Relaxed point defects in Ca4SiP4 (P-43n)

Each is one defect in a periodic cell, named by the atoms that it adds and removes. Nearby atoms may have rearranged, and its site needn't be the most stable one. Unless it was free, the lattice is the bulk crystal's, which may come from another functional.

One interstitial H atom (Ca32HP32Si8, charge +1), loosely relaxed in r2SCAN:
73
Lattice="11.8588 0 0 0 11.8588 0 0 0 11.8588" pbc="T T T"
Si 2.975 5.921 0.004
Si 8.908 5.917 0.015
Ca 4.212 1.555 1.117
Ca 7.655 10.251 1.118
P 1.302 1.273 1.287
P 4.195 4.504 1.26
P 7.679 7.302 1.284
P 10.566 10.541 1.29
P 10.135 4.628 1.423
P 1.745 7.161 1.425
Ca 1.153 4.151 1.481
Ca 10.734 7.625 1.606
P 7.201 1.375 1.732
Ca 10.119 1.705 1.706
Ca 7.065 4.314 1.694
Ca 4.812 7.5 1.714
Ca 1.735 10.106 1.712
P 4.655 10.438 1.729
Si 5.921 11.84 2.951
H 0.5 4.912 3.801
Ca 1.567 1.057 4.178
P 4.518 1.261 4.177
Ca 4.295 4.193 4.151
Ca 7.654 7.654 4.201
P 7.324 10.576 4.186
Ca 10.264 10.701 4.196
Ca 9.98 4.767 4.378
Ca 1.79 7.118 4.37
P 10.604 7.603 4.543
P 10.455 1.75 4.63
P 1.372 4.126 4.604
P 7.183 4.607 4.629
P 4.651 7.226 4.623
P 1.385 10.09 4.651
Ca 7.49 1.687 4.795
Ca 4.348 10.136 4.793
Si 5.916 5.927 5.939
Si 11.845 8.866 5.935
Si 11.789 2.928 5.965
Ca 4.364 1.719 7.049
P 1.422 1.771 7.14
Ca 7.497 10.116 7.054
P 4.599 4.629 7.212
P 7.225 7.204 7.231
P 10.452 10.105 7.188
P 10.559 4.186 7.318
P 1.274 7.654 7.333
Ca 10.126 7.057 7.532
Ca 1.698 4.809 7.585
Ca 1.581 10.711 7.64
Ca 10.227 1.093 7.665
P 7.316 1.264 7.66
Ca 7.623 4.184 7.669
Ca 4.198 7.659 7.667
P 4.522 10.578 7.657
Si 5.919 11.845 8.887
P 4.648 1.383 10.107
Ca 1.733 1.705 10.12
Ca 4.806 4.323 10.132
Ca 7.065 7.497 10.148
Ca 10.126 10.108 10.129
P 7.199 10.446 10.107
Ca 10.719 4.186 10.283
Ca 1.132 7.645 10.29
P 10.569 1.28 10.549
P 1.735 4.638 10.471
P 10.131 7.183 10.472
P 1.297 10.55 10.548
P 7.684 4.513 10.594
P 4.189 7.309 10.585
Ca 7.644 1.562 10.722
Ca 4.208 10.258 10.719
Si 0.001 11.837 11.85

One interstitial H atom (Ca32HP32Si8, atomic moments summing to 0.3 μB), loosely relaxed in r2SCAN:
73
Lattice="11.8588 0 0 0 11.8588 0 0 0 11.8588" pbc="T T T"
Si 2.976 5.915 0.002
Si 8.904 5.914 0.006
Ca 4.21 1.558 1.122
Ca 7.657 10.255 1.119
P 1.301 1.282 1.287
P 4.206 4.507 1.252
P 7.675 7.309 1.271
P 10.566 10.543 1.294
P 10.134 4.641 1.429
P 1.745 7.171 1.416
Ca 1.162 4.181 1.536
Ca 10.735 7.619 1.607
P 7.2 1.38 1.724
Ca 10.122 1.717 1.722
Ca 7.07 4.324 1.7
Ca 4.808 7.494 1.72
Ca 1.732 10.109 1.717
P 4.656 10.437 1.727
Si 5.925 11.839 2.951
H 0.441 4.822 3.808
Ca 1.577 1.088 4.197
P 4.516 1.261 4.175
Ca 4.277 4.19 4.16
Ca 7.656 7.652 4.197
P 7.329 10.565 4.185
Ca 10.261 10.707 4.205
Ca 10.01 4.757 4.384
Ca 1.767 7.078 4.36
P 10.595 7.609 4.54
P 10.442 1.742 4.631
P 1.439 4.116 4.598
P 7.19 4.613 4.623
P 4.648 7.229 4.625
P 1.392 10.093 4.649
Ca 7.49 1.687 4.787
Ca 4.346 10.139 4.792
Si 5.92 5.929 5.935
Si 11.851 8.862 5.926
Si 11.797 2.932 5.957
Ca 4.339 1.729 7.036
Ca 7.498 10.116 7.051
P 1.403 1.755 7.162
P 4.617 4.638 7.227
P 7.235 7.207 7.223
P 10.452 10.106 7.19
P 10.558 4.186 7.333
P 1.277 7.65 7.336
Ca 10.134 7.054 7.532
Ca 1.706 4.789 7.569
Ca 1.577 10.712 7.637
Ca 10.227 1.105 7.663
P 7.313 1.267 7.653
Ca 7.636 4.184 7.661
Ca 4.197 7.66 7.66
P 4.515 10.578 7.655
Si 5.916 11.848 8.881
P 4.645 1.382 10.11
Ca 1.727 1.71 10.116
Ca 4.807 4.327 10.129
Ca 7.062 7.491 10.137
Ca 10.131 10.109 10.127
P 7.199 10.446 10.104
Ca 10.722 4.194 10.284
Ca 1.133 7.64 10.289
P 1.735 4.636 10.469
P 10.133 7.189 10.469
P 10.559 1.281 10.555
P 7.673 4.515 10.585
P 4.187 7.314 10.583
P 1.297 10.553 10.552
Ca 7.642 1.566 10.72
Ca 4.209 10.26 10.719
Si -0.001 11.844 11.853
